Relaxed structures: Sn5Te6

In Sn5Te6, one Sn atom in 15 (site 1 of 3) was replaced by In or Sb. All runs used one cell of 33 atoms, in which the atoms and the lattice relaxed.

In substituting for Sn (site 1 of 3) in Sn5Te6 (C2/m), 1 in 15, relaxed in rVV10 (our DFT code):
{"group": "C2/m", "cell": {"a": 7.688, "b": 13.335, "c": 21.873, "beta": 96.3}, "sites": [["In", "2a", 0, 0, 0], ["Sn", "4g", 0, 0.3332, 0], ["Sn", "4i", 0.0468, 0.5, 0.6375], ["Sn", "4i", 0.2254, 0.5, 0.1788], ["Sn", "8j", 0.0473, 0.1665, 0.6375], ["Sn", "8j", 0.2255, 0.1668, 0.1787], ["Te", "4i", 0.0841, 0, 0.2579], ["Te", "4i", 0.1455, 0.5, 0.9164], ["Te", "4i", 0.1913, 0, 0.5632], ["Te", "8j", 0.0832, 0.3331, 0.2584], ["Te", "8j", 0.1367, 0.1632, 0.9164], ["Te", "8j", 0.191, 0.3331, 0.5634]]}

In substituting for Sn (site 1 of 3) in Sn5Te6 (C2/m), 1 in 15, relaxed in r2SCAN+rVV10 (our DFT code):
{"group": "C2/m", "cell": {"a": 7.513, "b": 13.017, "c": 21.617, "beta": 96.39}, "sites": [["In", "2a", 0, 0, 0], ["Sn", "4g", 0, 0.3333, 0], ["Sn", "4i", 0.049, 0.5, 0.6424], ["Sn", "4i", 0.2248, 0.5, 0.1763], ["Sn", "8j", 0.0488, 0.1665, 0.6424], ["Sn", "8j", 0.2247, 0.1667, 0.1763], ["Te", "4i", 0.0837, 0, 0.255], ["Te", "4i", 0.1452, 0.5, 0.9174], ["Te", "4i", 0.1926, 0, 0.5688], ["Te", "8j", 0.0831, 0.3332, 0.2552], ["Te", "8j", 0.1369, 0.1635, 0.9174], ["Te", "8j", 0.192, 0.3331, 0.5689]]}

In substituting for Sn (site 1 of 3) in Sn5Te6 (C2/m), 1 in 15, relaxed in rev-vdW-DF2 (CP2K):
{"group": "C2/m", "cell": {"a": 7.683, "b": 13.319, "c": 21.951, "beta": 96.49}, "sites": [["In", "2a", 0, 0, 0], ["Sn", "4g", 0, 0.3333, 0], ["Sn", "4i", 0.0468, 0.5, 0.6378], ["Sn", "4i", 0.2248, 0.5, 0.1782], ["Sn", "8j", 0.0472, 0.1666, 0.6378], ["Sn", "8j", 0.2256, 0.167, 0.1782], ["Te", "4i", 0.0843, 0, 0.2565], ["Te", "4i", 0.1477, 0.5, 0.9175], ["Te", "4i", 0.1903, 0, 0.5637], ["Te", "8j", 0.084, 0.3332, 0.2573], ["Te", "8j", 0.1356, 0.1624, 0.9174], ["Te", "8j", 0.19, 0.3332, 0.5638]]}

Sb substituting for Sn (site 1 of 3) in Sn5Te6 (C2/m), 1 in 15, relaxed in rVV10 (our DFT code):
{"group": "C2/m", "cell": {"a": 7.698, "b": 13.337, "c": 21.969, "beta": 96.87}, "sites": [["Sb", "2a", 0, 0, 0], ["Sn", "4g", 0, 0.3334, 0], ["Sn", "4i", 0.0455, 0.5, 0.637], ["Sn", "4i", 0.2264, 0.5, 0.1801], ["Sn", "8j", 0.046, 0.1667, 0.6369], ["Sn", "8j", 0.2268, 0.1669, 0.1801], ["Te", "4i", 0.0873, 0, 0.2586], ["Te", "4i", 0.1416, 0.5, 0.9149], ["Te", "4i", 0.1873, 0, 0.5629], ["Te", "8j", 0.0872, 0.3333, 0.2597], ["Te", "8j", 0.1362, 0.1647, 0.9151], ["Te", "8j", 0.187, 0.3332, 0.563]]}

Sb substituting for Sn (site 1 of 3) in Sn5Te6 (C2/m), 1 in 15, relaxed in r2SCAN+rVV10 (our DFT code):
{"group": "C2/m", "cell": {"a": 7.527, "b": 13.014, "c": 21.67, "beta": 96.78}, "sites": [["Sb", "2a", 0, 0, 0], ["Sn", "4g", 0, 0.3333, 0], ["Sn", "4i", 0.0475, 0.5, 0.642], ["Sn", "4i", 0.2247, 0.5, 0.1776], ["Sn", "8j", 0.0475, 0.1667, 0.6419], ["Sn", "8j", 0.2261, 0.1671, 0.1775], ["Te", "4i", 0.0854, 0, 0.2557], ["Te", "4i", 0.1404, 0.5, 0.9155], ["Te", "4i", 0.1896, 0, 0.5684], ["Te", "8j", 0.0856, 0.3333, 0.2566], ["Te", "8j", 0.1375, 0.1656, 0.9156], ["Te", "8j", 0.1892, 0.3332, 0.5684]]}

Sb substituting for Sn (site 1 of 3) in Sn5Te6 (C2/m), 1 in 15, relaxed in rev-vdW-DF2 (CP2K):
{"group": "C2/m", "cell": {"a": 7.691, "b": 13.323, "c": 22.034, "beta": 96.78}, "sites": [["Sb", "2a", 0, 0, 0], ["Sn", "4g", 0, 0.3334, 0], ["Sn", "4i", 0.0453, 0.5, 0.6372], ["Sn", "4i", 0.2264, 0.5, 0.1797], ["Sn", "8j", 0.0457, 0.1668, 0.6372], ["Sn", "8j", 0.2269, 0.1669, 0.1796], ["Te", "4i", 0.0868, 0, 0.2576], ["Te", "4i", 0.1418, 0.5, 0.9154], ["Te", "4i", 0.1872, 0, 0.5634], ["Te", "8j", 0.087, 0.3333, 0.2587], ["Te", "8j", 0.1363, 0.1648, 0.9155], ["Te", "8j", 0.187, 0.3332, 0.5634]]}
